Relaxed surfaces of Te5CdBe4 (P-4m2)

Miller indices refer to the conventional cell with roughly a = 4.1 Å, c = 29.7 Å. A slab's termination, or an adsorbate's site, needn't be the most stable one. Unless it was free, the lattice is the bulk crystal's, which may come from another functional.

A (100) slab (24 Be, 6 Cd and 30 Te atoms), relaxed in r2SCAN+rVV10 with the first 20 atoms held:
60
Lattice="4.0741 0 0 0 29.6229 0 0 0 24.5652" pbc="T T F"
Te 0 0 11.264
Cd 2.037 1.868 11.264
Te 0 6.505 11.264
Be 2.037 7.89 11.264
Te 0 12.043 11.264
Be 2.037 13.427 11.264
Te 0 17.58 11.264
Be 2.037 18.965 11.264
Te 0 23.118 11.264
Be 2.037 24.51 11.264
Te 2.037 3.757 13.301
Be 0 5.113 13.301
Te 2.037 9.274 13.301
Be 0 10.658 13.301
Te 2.037 14.811 13.301
Be 0 16.196 13.301
Te 2.037 20.349 13.301
Be 0 21.733 13.301
Te 2.037 25.866 13.301
Cd 0 27.755 13.301
Te 0 29.452 6.598
Te 0 6.441 7.111
Te 0 11.957 7.116
Te 0 17.5 7.12
Te 0 23.111 7.153
Cd 2.037 1.419 7.492
Be 2.037 7.524 7.728
Be 2.037 13.047 7.727
Be 2.037 18.591 7.73
Be 2.037 24.219 7.767
Cd 0 27.956 8.947
Te 2.037 3.678 9.084
Be 0 5.091 9.165
Be 0 10.686 9.212
Be 0 16.22 9.211
Be 0 21.773 9.202
Te 2.037 9.309 9.282
Te 2.037 14.841 9.277
Te 2.037 20.39 9.273
Te 2.037 26.022 9.303
Te 0 6.492 15.315
Te 0 12.069 15.289
Te 0 17.611 15.288
Te 0 23.161 15.283
Be 2.037 7.888 15.356
Be 2.037 13.449 15.354
Be 2.037 18.991 15.357
Be 2.037 24.559 15.402
Te 0 0.063 15.466
Cd 2.037 2.016 15.586
Be 0 10.267 16.833
Be 0 15.816 16.836
Be 0 21.365 16.826
Cd 0 27.385 16.945
Be 0 4.769 16.982
Te 2.037 9.176 17.443
Te 2.037 14.726 17.447
Te 2.037 20.274 17.443
Te 2.037 25.685 17.548
Te 2.037 3.786 17.783

A (1 1 10) slab (40 Be, 10 Cd and 50 Te atoms), relaxed in r2SCAN+rVV10 with the first 32 atoms held:
100
Lattice="5.7616 0 0 0 41.321 0 0 0 23.7487" pbc="T T F"
Cd 1.44 21.572 10.079
Be 1.44 29.905 10.147
Te 2.881 31.902 10.079
Te 2.881 27.908 10.214
Be 1.44 25.906 10.276
Te 2.881 23.93 10.363
Te 0 12.518 11.32
Be 4.321 10.542 11.408
Be 4.321 6.543 11.537
Te 0 8.54 11.47
Te 0 4.546 11.604
Cd 4.321 14.876 11.605
Te 0 0.553 11.739
Be 4.321 2.549 11.672
Be 4.321 39.877 11.807
Te 0 17.22 11.874
Be 4.321 35.884 11.942
Te 0 37.88 11.874
Te 0 33.887 12.009
Cd 4.321 19.563 12.144
Te 0 29.894 12.144
Be 4.321 31.89 12.077
Be 4.321 27.897 12.212
Be 4.321 23.898 12.341
Te 0 25.9 12.279
Te 0 21.921 12.428
Te 2.881 10.51 13.386
Te 2.881 6.531 13.535
Be 1.44 8.533 13.473
Be 1.44 4.534 13.602
Te 2.881 2.537 13.67
Cd 1.44 12.868 13.67
Te 5.591 16.68 6.952
Te 0.011 12.592 7.274
Te 0.06 8.513 7.387
Te 0.383 21.618 7.371
Te 0.07 4.483 7.514
Te 0.076 0.478 7.65
Be 4.624 14.651 7.812
Cd 4.838 19.24 7.786
Te 0.08 37.813 7.781
Be 4.69 10.551 7.922
Te 0.095 33.853 7.906
Be 4.703 6.51 8.059
Te 0.354 26.107 8.07
Te 0.114 29.908 8.065
Be 4.704 2.497 8.196
Be 4.705 39.823 8.331
Cd 4.761 23.747 8.364
Be 4.707 35.846 8.465
Be 4.728 31.894 8.594
Be 4.755 27.929 8.715
Be 1.41 12.566 9.294
Te 2.765 14.611 9.287
Cd 1.268 16.984 9.339
Be 1.418 8.528 9.435
Te 2.839 10.552 9.416
Be 1.415 4.516 9.57
Te 2.85 6.525 9.553
Be 1.418 0.518 9.708
Te 2.853 2.521 9.691
Te 2.887 19.251 9.748
Be 1.418 37.851 9.842
Te 2.855 39.847 9.825
Be 1.421 33.872 9.975
Te 2.858 35.865 9.962
Be 1.421 0.567 13.773
Te 2.858 39.896 13.787
Te 2.855 35.914 13.924
Be 1.418 37.91 13.907
Te 2.887 15.188 14
Be 1.418 33.922 14.041
Te 2.853 31.919 14.058
Te 2.85 27.914 14.196
Be 1.415 29.924 14.179
Te 2.839 23.888 14.333
Be 1.418 25.911 14.314
Cd 1.268 17.455 14.409
Te 2.765 19.829 14.462
Be 1.41 21.874 14.454
Be 4.755 6.511 15.033
Be 4.728 2.545 15.154
Be 4.707 39.914 15.284
Cd 4.761 10.693 15.385
Be 4.705 35.937 15.418
Be 4.704 31.943 15.552
Te 0.114 4.532 15.684
Te 0.354 8.333 15.679
Be 4.703 27.929 15.69
Te 0.095 0.587 15.843
Be 4.69 23.888 15.827
Be 4.624 19.788 15.936
Cd 4.838 15.199 15.963
Te 0.08 37.947 15.968
Te 0.076 33.961 16.099
Te 0.07 29.957 16.235
Te 0.383 12.822 16.378
Te 0.06 25.926 16.361
Te 0.011 21.847 16.475
Te 5.591 17.759 16.797

A (201) slab (48 Be, 12 Cd and 60 Te atoms), relaxed in r2SCAN+rVV10 with the first 44 atoms held:
120
Lattice="4.0741 0 0 0 59.3858 0 0 0 26.4439" pbc="T T F"
Te 0 29.274 10.997
Cd 2.037 31.137 11.125
Te 2.037 3.329 11.254
Be 0 4.681 11.347
Te 0 35.763 11.443
Be 2.037 37.145 11.538
Te 2.037 8.833 11.633
Be 0 10.214 11.728
Te 0 41.288 11.823
Be 2.037 42.669 11.918
Te 2.037 14.357 12.013
Be 0 15.738 12.108
Te 0 46.812 12.203
Be 2.037 48.194 12.298
Te 2.037 19.882 12.393
Be 0 21.263 12.488
Te 0 52.337 12.583
Be 2.037 53.726 12.678
Te 2.037 25.386 12.771
Cd 0 27.27 12.901
Te 0 58.827 13.029
Cd 2.037 1.305 13.157
Te 2.037 32.882 13.287
Be 0 34.234 13.38
Te 0 5.93 13.475
Be 2.037 7.312 13.57
Te 2.037 38.386 13.665
Be 0 39.767 13.76
Te 0 11.455 13.855
Be 2.037 12.836 13.95
Te 2.037 43.91 14.045
Be 0 45.292 14.14
Te 0 16.98 14.235
Be 2.037 18.361 14.33
Te 2.037 49.435 14.425
Be 0 50.816 14.52
Te 0 22.505 14.615
Be 2.037 23.894 14.71
Te 2.037 54.939 14.804
Cd 0 56.823 14.933
Te 0 28.994 15.061
Cd 2.037 30.858 15.189
Te 2.037 3.049 15.319
Be 0 4.402 15.412
Te 2.037 3.657 6.841
Te 0 35.888 7.374
Te 2.037 9.014 7.5
Be 0 4.551 7.672
Te 0 41.479 7.687
Te 2.037 14.555 7.872
Be 2.037 36.907 8.032
Te 0 47.018 8.068
Be 0 10.052 8.179
Te 2.037 20.094 8.257
Be 2.037 42.517 8.366
Te 0 59.16 8.403
Te 2.037 25.508 8.525
Te 0 52.654 8.513
Be 0 15.598 8.554
Be 2.037 48.064 8.748
Cd 2.037 1.617 8.865
Be 0 21.137 8.946
Te 2.037 32.953 9.032
Be 2.037 53.72 9.217
Cd 0 27.149 9.274
Be 0 34.286 9.298
Te 0 6.193 9.446
Be 2.037 7.571 9.489
Te 2.037 38.675 9.652
Be 0 40.041 9.679
Te 0 11.754 9.841
Be 2.037 13.131 9.871
Te 2.037 44.213 10.033
Be 0 45.59 10.059
Te 0 17.286 10.223
Be 2.037 18.665 10.247
Te 2.037 49.757 10.41
Be 0 51.144 10.422
Cd 0 57.405 10.482
Te 0 22.825 10.612
Be 2.037 24.227 10.576
Te 2.037 55.421 10.865
Te 0 35.472 15.516
Be 2.037 36.906 15.637
Te 2.037 8.593 15.653
Be 0 9.965 15.811
Te 0 41.049 15.845
Te 2.037 14.113 16.031
Be 2.037 42.422 16.001
Be 0 15.482 16.188
Te 0 46.568 16.222
Te 2.037 19.643 16.417
Be 2.037 47.936 16.376
Be 0 21.014 16.571
Te 0 52.076 16.589
Cd 2.037 0.793 16.798
Te 2.037 25.234 16.786
Be 2.037 53.443 16.774
Be 0 33.633 16.979
Be 2.037 6.698 17.064
Cd 0 27.117 17.206
Be 0 39.164 17.268
Te 0 58.453 17.413
Be 2.037 12.22 17.456
Te 0 5.557 17.591
Be 0 44.675 17.648
Te 2.037 32.597 17.692
Be 2.037 17.742 17.834
Te 2.037 38.027 17.813
Te 0 11.092 17.993
Be 0 50.183 18.019
Be 2.037 23.329 18.202
Te 2.037 43.549 18.185
Te 0 16.616 18.368
Te 2.037 49.065 18.564
Cd 0 55.971 18.577
Te 0 22.191 18.73
Cd 2.037 30.02 18.781
Te 2.037 54.286 19.076
Te 0 28.462 19.668

A (101) slab (24 Be, 6 Cd and 30 Te atoms), relaxed in r2SCAN+rVV10 with the first 20 atoms held:
60
Lattice="4.0741 0 0 0 29.9018 0 0 0 25.9224" pbc="T T F"
Te 0 16.861 11.226
Te 2.037 2.889 11.361
Be 2.037 18.233 11.415
Be 0 4.232 11.545
Te 0 22.348 11.981
Te 2.037 8.355 12.112
Be 2.037 23.727 12.17
Be 0 9.726 12.301
Te 2.037 13.841 12.867
Te 0 28.792 12.867
Cd 2.037 0.741 13.121
Be 0 15.212 13.056
Te 2.037 19.326 13.621
Te 0 5.334 13.753
Be 0 20.698 13.81
Be 2.037 6.706 13.942
Te 2.037 24.792 14.373
Te 0 10.82 14.508
Cd 0 26.663 14.63
Be 2.037 12.192 14.696
Te 2.037 3.52 6.991
Te 0 17.293 7.167
Be 0 4.356 7.88
Be 2.037 18.264 7.894
Te 0 22.937 7.949
Te 2.037 8.831 8.011
Te 0 29.434 8.278
Be 2.037 23.944 8.716
Be 0 9.829 8.766
Te 2.037 14.283 8.782
Cd 2.037 1.338 8.851
Be 0 15.614 9.001
Te 2.037 19.91 9.639
Be 0 21.277 9.737
Te 0 5.876 9.76
Be 2.037 7.252 9.869
Cd 0 27.531 10.222
Te 2.037 25.539 10.48
Te 0 11.395 10.552
Be 2.037 12.783 10.596
Te 0 16.395 15.226
Te 2.037 2.347 15.512
Be 2.037 17.769 15.488
Be 0 3.749 15.674
Te 0 21.823 15.961
Te 2.037 7.851 16.109
Be 2.037 23.174 16.24
Be 0 9.193 16.331
Be 0 14.511 16.562
Cd 2.037 29.865 16.757
Te 2.037 13.362 16.984
Te 0 28.1 17.226
Be 0 19.865 17.279
Be 2.037 5.904 17.444
Te 2.037 18.704 17.759
Te 0 4.756 17.922
Be 2.037 11.298 18.178
Cd 0 25.551 18.221
Te 0 10.17 18.619
Te 2.037 23.837 18.603
